Relaxed surfaces of Ti6CN5 (C2/m)

Miller indices refer to the conventional cell with roughly a = 5.2 Å, b = 9.0 Å, c = 5.2 Å, beta = 109.5°. A slab's termination, or an adsorbate's site, needn't be the most stable one. Unless it was free, the lattice is the bulk crystal's, which may come from another functional.

A (131) slab (4 C, 20 N and 24 Ti atoms), relaxed in r2SCAN:
48
Lattice="6.7178 0 0 2.6939 8.0633 0 0 0 21.1227" pbc="T T F"
N 2.692 1.326 7.348
C 5.38 2.685 7.298
N 1.348 4.037 7.362
N 4.039 5.385 7.368
N 6.714 6.716 7.351
N 2.703 8.05 7.363
Ti 4.722 0.685 7.506
Ti 7.382 2.017 7.507
Ti 3.369 3.336 7.506
Ti 6.04 4.676 7.505
Ti 2.02 6.04 7.488
Ti 4.723 7.402 7.518
N 4.703 0.676 9.466
Ti 2.689 1.34 9.55
N 0.675 2.013 9.459
N 3.367 3.348 9.467
N 6.045 4.694 9.465
Ti 4.018 5.378 9.55
C 2.021 6.043 9.469
N 4.718 7.392 9.466
Ti 5.382 2.69 9.552
Ti 1.36 4.053 9.558
Ti 6.742 6.702 9.552
Ti 2.684 8.033 9.559
Ti 4.687 0.682 11.57
Ti 0.693 2.006 11.573
Ti 3.352 3.331 11.564
Ti 6.048 4.695 11.571
Ti 2.023 6.045 11.573
Ti 4.721 7.414 11.563
C 2.691 1.341 11.654
N 5.384 2.69 11.658
N 8.063 4.036 11.656
N 4.037 5.371 11.664
N 6.727 6.709 11.656
N 9.405 8.056 11.657
Ti 2.692 1.344 13.634
Ti 5.39 2.708 13.618
Ti 8.061 4.049 13.617
Ti 4.048 5.367 13.616
Ti 6.708 6.7 13.617
Ti 9.4 8.046 13.605
N 4.716 0.668 13.772
N 0.672 2 13.754
N 3.364 3.348 13.761
C 6.049 4.7 13.825
N 8.738 6.059 13.775
N 4.703 7.398 13.759

A (131) slab with H added as an adsorbate (4 C, 1 H, 20 N and 24 Ti atoms), relaxed in r2SCAN with the first 24 atoms held:
49
Lattice="6.7178 0 0 2.6939 8.0633 0 0 0 21.1227" pbc="T T F"
C 5.38 2.685 6.048
N 2.692 1.326 6.098
N 1.348 4.037 6.112
N 4.039 5.385 6.118
N 6.714 6.716 6.101
N 2.703 8.05 6.113
Ti 2.02 6.04 6.238
Ti 4.722 0.685 6.256
Ti 7.382 2.017 6.257
Ti 3.369 3.336 6.256
Ti 6.04 4.676 6.255
Ti 4.723 7.402 6.268
N 4.703 0.676 8.216
N 0.675 2.013 8.209
N 3.367 3.348 8.217
N 6.045 4.694 8.215
C 2.021 6.043 8.219
N 4.718 7.392 8.216
Ti 2.689 1.34 8.3
Ti 5.382 2.69 8.302
Ti 1.36 4.053 8.308
Ti 4.018 5.378 8.3
Ti 6.742 6.702 8.302
Ti 2.684 8.033 8.309
Ti 4.682 0.679 10.31
Ti 0.696 2.014 10.312
Ti 3.348 3.335 10.312
Ti 6.044 4.685 10.318
Ti 2.023 6.037 10.318
Ti 4.724 7.415 10.3
C 2.689 1.341 10.401
N 5.381 2.683 10.409
N 8.06 4.036 10.402
N 4.04 5.378 10.41
N 6.727 6.707 10.399
N 9.404 8.059 10.401
Ti 5.351 2.63 12.346
Ti 1.402 4.029 12.348
Ti 4.003 5.422 12.344
Ti 2.7 8.06 12.343
Ti 2.669 1.334 12.38
Ti 6.741 6.75 12.354
N 4.713 0.669 12.539
N 0.673 2.004 12.505
N 3.364 3.352 12.518
N 2.027 6.06 12.522
N 4.699 7.403 12.503
C 6.057 4.712 12.703
H 5.885 4.365 13.757

A (131) slab with H added as an adsorbate (4 C, 1 H, 20 N and 24 Ti atoms), relaxed in r2SCAN with the first 24 atoms held:
49
Lattice="6.7178 0 0 2.6939 8.0633 0 0 0 21.1227" pbc="T T F"
C 5.38 2.685 6.048
N 2.692 1.326 6.098
N 1.348 4.037 6.112
N 4.039 5.385 6.118
N 6.714 6.716 6.101
N 2.703 8.05 6.113
Ti 2.02 6.04 6.238
Ti 4.722 0.685 6.256
Ti 7.382 2.017 6.257
Ti 3.369 3.336 6.256
Ti 6.04 4.676 6.255
Ti 4.723 7.402 6.268
N 4.703 0.676 8.216
N 0.675 2.013 8.209
N 3.367 3.348 8.217
N 6.045 4.694 8.215
C 2.021 6.043 8.219
N 4.718 7.392 8.216
Ti 2.689 1.34 8.3
Ti 5.382 2.69 8.302
Ti 1.36 4.053 8.308
Ti 4.018 5.378 8.3
Ti 6.742 6.702 8.302
Ti 2.684 8.033 8.309
Ti 4.661 0.696 10.338
Ti 0.721 1.994 10.34
Ti 3.331 3.296 10.331
Ti 6.045 4.692 10.325
Ti 2.025 6.047 10.326
Ti 4.742 7.45 10.328
C 2.691 1.341 10.411
N 5.382 2.69 10.413
N 8.058 4.035 10.414
N 4.038 5.371 10.408
N 6.729 6.71 10.413
N 9.408 8.058 10.414
Ti 5.393 2.707 12.376
Ti 8.063 4.049 12.382
Ti 4.045 5.368 12.36
Ti 6.708 6.698 12.38
Ti 9.396 8.049 12.362
N 4.733 0.662 12.494
N 7.371 2.007 12.481
N 3.369 3.37 12.483
N 8.738 6.058 12.518
N 4.7 7.377 12.48
Ti 2.693 1.345 12.565
C 6.048 4.701 12.564
H 2.684 1.343 14.333

A (131) slab with S added as an adsorbate (4 C, 20 N, 1 S and 24 Ti atoms), relaxed in r2SCAN with the first 24 atoms held:
49
Lattice="6.7178 0 0 2.6939 8.0633 0 0 0 21.1227" pbc="T T F"
C 5.38 2.685 6.048
N 2.692 1.326 6.098
N 1.348 4.037 6.112
N 4.039 5.385 6.118
N 6.714 6.716 6.101
N 2.703 8.05 6.113
Ti 2.02 6.04 6.238
Ti 4.722 0.685 6.256
Ti 7.382 2.017 6.257
Ti 3.369 3.336 6.256
Ti 6.04 4.676 6.255
Ti 4.723 7.402 6.268
N 4.703 0.676 8.216
N 0.675 2.013 8.209
N 3.367 3.348 8.217
N 6.045 4.694 8.215
C 2.021 6.043 8.219
N 4.718 7.392 8.216
Ti 2.689 1.34 8.3
Ti 5.382 2.69 8.302
Ti 1.36 4.053 8.308
Ti 4.018 5.378 8.3
Ti 6.742 6.702 8.302
Ti 2.684 8.033 8.309
Ti 4.689 0.694 10.31
Ti 0.697 2.024 10.328
Ti 3.351 3.332 10.311
Ti 2.02 6.018 10.327
Ti 4.719 7.414 10.302
C 2.691 1.341 10.4
N 5.379 2.682 10.423
N 8.063 4.031 10.42
Ti 6.053 4.664 10.358
N 4.034 5.375 10.411
N 6.727 6.713 10.394
N 9.404 8.055 10.401
Ti 3.987 5.419 12.348
Ti 6.734 6.779 12.34
Ti 2.699 8.058 12.346
Ti 2.669 1.332 12.38
Ti 5.356 2.637 12.428
Ti 1.387 4.015 12.433
N 4.717 0.683 12.537
N 0.685 1.974 12.457
N 3.35 3.359 12.514
C 6.027 4.737 12.516
N 8.722 6.066 12.528
N 4.698 7.398 12.504
S 6.277 4.234 14.205

A (131) slab with S added as an adsorbate (4 C, 20 N, 1 S and 24 Ti atoms), relaxed in r2SCAN with the first 24 atoms held:
49
Lattice="6.7178 0 0 2.6939 8.0633 0 0 0 21.1227" pbc="T T F"
C 5.38 2.685 6.048
N 2.692 1.326 6.098
N 1.348 4.037 6.112
N 4.039 5.385 6.118
N 6.714 6.716 6.101
N 2.703 8.05 6.113
Ti 2.02 6.04 6.238
Ti 4.722 0.685 6.256
Ti 7.382 2.017 6.257
Ti 3.369 3.336 6.256
Ti 6.04 4.676 6.255
Ti 4.723 7.402 6.268
N 4.703 0.676 8.216
N 0.675 2.013 8.209
N 3.367 3.348 8.217
N 6.045 4.694 8.215
C 2.021 6.043 8.219
N 4.718 7.392 8.216
Ti 2.689 1.34 8.3
Ti 5.382 2.69 8.302
Ti 1.36 4.053 8.308
Ti 4.018 5.378 8.3
Ti 6.742 6.702 8.302
Ti 2.684 8.033 8.309
Ti 0.667 1.95 10.348
Ti 3.34 3.322 10.334
Ti 6.053 4.693 10.339
Ti 2.046 6.101 10.334
Ti 4.692 7.431 10.346
Ti 4.718 0.672 10.359
C 2.693 1.338 10.414
N 5.377 2.691 10.42
N 8.061 4.033 10.415
N 4.042 5.371 10.423
N 6.726 6.71 10.419
N 2.697 8.062 10.397
Ti 2.68 1.333 12.407
Ti 5.395 2.695 12.394
Ti 8.065 4.046 12.376
Ti 4.043 5.382 12.389
Ti 6.73 6.702 12.392
N 4.688 0.673 12.474
N 7.391 2.028 12.46
N 3.36 3.353 12.494
N 8.732 6.036 12.484
N 4.727 7.385 12.461
C 6.054 4.702 12.555
Ti 9.402 8.053 12.915
S 0.03 0.014 15.034

A (10-1) slab (4 C, 20 N and 24 Ti atoms), relaxed in r2SCAN:
48
Lattice="6.0057 0 0 0 9.013 0 0 0 21.1758" pbc="T T F"
C 4.506 4.507 7.327
N 1.508 1.483 7.374
N 4.497 1.49 7.391
N 1.499 4.507 7.389
N 1.508 7.53 7.374
N 4.497 7.523 7.391
Ti 3.001 0 7.546
Ti 6.005 0 7.515
Ti 3.009 3.018 7.534
Ti 5.999 3.02 7.532
Ti 3.009 5.995 7.534
Ti 5.999 5.993 7.532
C 0 0 9.496
N 3.001 0 9.499
N 3.004 3.006 9.483
N 6.004 3.008 9.49
N 3.004 6.007 9.483
N 6.004 6.005 9.49
Ti 1.486 1.481 9.582
Ti 4.518 1.479 9.58
Ti 1.494 4.507 9.577
Ti 4.51 4.507 9.585
Ti 1.486 7.532 9.582
Ti 4.518 7.534 9.58
Ti 0.006 0 11.599
Ti 2.996 0 11.591
Ti 0.014 3.026 11.594
Ti 2.987 3.028 11.596
Ti 0.014 5.987 11.594
Ti 2.987 5.985 11.596
N 1.502 1.499 11.686
N 4.502 1.5 11.693
C 1.5 4.507 11.68
N 4.504 4.507 11.677
N 1.502 7.515 11.686
N 4.502 7.513 11.693
Ti 1.506 1.487 13.644
Ti 4.497 1.488 13.642
Ti 4.505 4.507 13.63
Ti 1.506 7.526 13.644
Ti 4.497 7.525 13.642
Ti 1.501 4.507 13.66
N 0.001 0 13.787
C 3 0 13.849
N 3.009 3.017 13.785
N 5.997 3.024 13.802
N 3.009 5.996 13.785
N 5.997 5.989 13.802

A (10-1) slab with H added as an adsorbate (4 C, 1 H, 20 N and 24 Ti atoms), relaxed in r2SCAN with the first 24 atoms held:
49
Lattice="6.0057 0 0 0 9.013 0 0 0 21.1758" pbc="T T F"
N 1.508 1.483 6.124
N 4.497 1.49 6.141
N 1.499 4.507 6.139
C 4.506 4.507 6.077
N 1.508 7.53 6.124
N 4.497 7.523 6.141
Ti 3.001 0 6.296
Ti 6.005 0 6.265
Ti 3.009 3.018 6.284
Ti 5.999 3.02 6.282
Ti 3.009 5.995 6.284
Ti 5.999 5.993 6.282
C 0 0 8.246
N 3.001 0 8.249
N 3.004 3.006 8.233
N 6.004 3.008 8.24
N 3.004 6.007 8.233
N 6.004 6.005 8.24
Ti 1.486 1.481 8.332
Ti 4.518 1.479 8.33
Ti 1.494 4.507 8.327
Ti 4.51 4.507 8.335
Ti 1.486 7.532 8.332
Ti 4.518 7.534 8.33
Ti 0.002 0 10.35
Ti 3.002 0 10.343
N 1.503 1.503 10.433
N 4.503 1.503 10.445
Ti 3.012 3.049 10.363
Ti 5.995 3.049 10.362
C 1.5 4.507 10.434
N 4.504 4.507 10.424
Ti 3.012 5.964 10.363
Ti 5.995 5.964 10.362
N 1.503 7.51 10.433
N 4.503 7.51 10.445
Ti 1.507 1.485 12.387
Ti 4.498 1.49 12.403
Ti 1.504 4.507 12.428
Ti 1.507 7.528 12.387
Ti 4.498 7.523 12.403
N 0.002 0 12.531
N 0.004 3.015 12.526
N 2.999 3.004 12.51
N 0.004 5.998 12.526
N 2.999 6.009 12.51
C 3.002 0 12.588
Ti 4.508 4.507 12.63
H 4.481 4.507 14.374

A (10-1) slab with H added as an adsorbate (4 C, 1 H, 20 N and 24 Ti atoms), relaxed in r2SCAN with the first 24 atoms held:
49
Lattice="6.0057 0 0 0 9.013 0 0 0 21.1758" pbc="T T F"
N 1.508 1.483 6.124
N 4.497 1.49 6.141
N 1.499 4.507 6.139
C 4.506 4.507 6.077
N 1.508 7.53 6.124
N 4.497 7.523 6.141
Ti 3.001 0 6.296
Ti 6.005 0 6.265
Ti 3.009 3.018 6.284
Ti 5.999 3.02 6.282
Ti 3.009 5.995 6.284
Ti 5.999 5.993 6.282
C 0 0 8.246
N 3.001 0 8.249
N 3.004 3.006 8.233
N 6.004 3.008 8.24
N 3.004 6.007 8.233
N 6.004 6.005 8.24
Ti 1.486 1.481 8.332
Ti 4.518 1.479 8.33
Ti 1.494 4.507 8.327
Ti 4.51 4.507 8.335
Ti 1.486 7.532 8.332
Ti 4.518 7.534 8.33
Ti 3.007 0 10.34
Ti 0.013 3.018 10.334
Ti 2.989 3.022 10.337
Ti 0.013 5.995 10.334
Ti 2.989 5.991 10.337
Ti 0.007 0 10.351
N 1.505 1.499 10.429
N 4.503 1.505 10.439
C 1.502 4.507 10.424
N 4.505 4.507 10.42
N 1.505 7.514 10.429
N 4.503 7.508 10.439
Ti 1.467 1.522 12.381
Ti 4.531 1.55 12.37
Ti 1.509 4.507 12.407
Ti 4.499 4.507 12.373
Ti 1.467 7.491 12.381
Ti 4.531 7.463 12.37
N 5.999 0 12.528
N 3.009 3.02 12.531
N 3.009 5.993 12.531
N 5.999 3.013 12.567
N 5.999 6 12.567
C 2.983 0 12.729
H 3.411 0 13.766

A (10-1) slab with S added as an adsorbate (4 C, 20 N, 1 S and 24 Ti atoms), relaxed in r2SCAN with the first 24 atoms held:
49
Lattice="6.0057 0 0 0 9.013 0 0 0 21.1758" pbc="T T F"
N 1.508 1.483 6.124
N 4.497 1.49 6.141
N 1.499 4.507 6.139
C 4.506 4.507 6.077
N 1.508 7.53 6.124
N 4.497 7.523 6.141
Ti 3.001 0 6.296
Ti 6.005 0 6.265
Ti 3.009 3.018 6.284
Ti 5.999 3.02 6.282
Ti 3.009 5.995 6.284
Ti 5.999 5.993 6.282
C 0 0 8.246
N 3.001 0 8.249
N 3.004 3.006 8.233
N 6.004 3.008 8.24
N 3.004 6.007 8.233
N 6.004 6.005 8.24
Ti 1.486 1.481 8.332
Ti 4.518 1.479 8.33
Ti 1.494 4.507 8.327
Ti 4.51 4.507 8.335
Ti 1.486 7.532 8.332
Ti 4.518 7.534 8.33
Ti 0.007 3.008 10.337
Ti 2.999 3.015 10.347
Ti 0.007 6.005 10.337
Ti 2.999 5.998 10.347
Ti 3.031 0 10.374
Ti 6.004 0 10.36
N 1.502 1.501 10.422
C 1.503 4.507 10.423
N 4.506 4.507 10.424
N 1.502 7.512 10.422
N 4.506 1.504 10.454
N 4.506 7.509 10.454
Ti 1.46 1.532 12.37
Ti 1.507 4.507 12.403
Ti 4.497 4.507 12.381
Ti 1.46 7.481 12.37
N 0.032 0 12.491
C 2.962 0 12.539
Ti 4.531 1.532 12.458
N 3.002 3.018 12.53
N 3.002 5.995 12.53
Ti 4.531 7.481 12.458
N 5.99 3.02 12.562
N 5.99 5.993 12.562
S 3.505 0 14.237
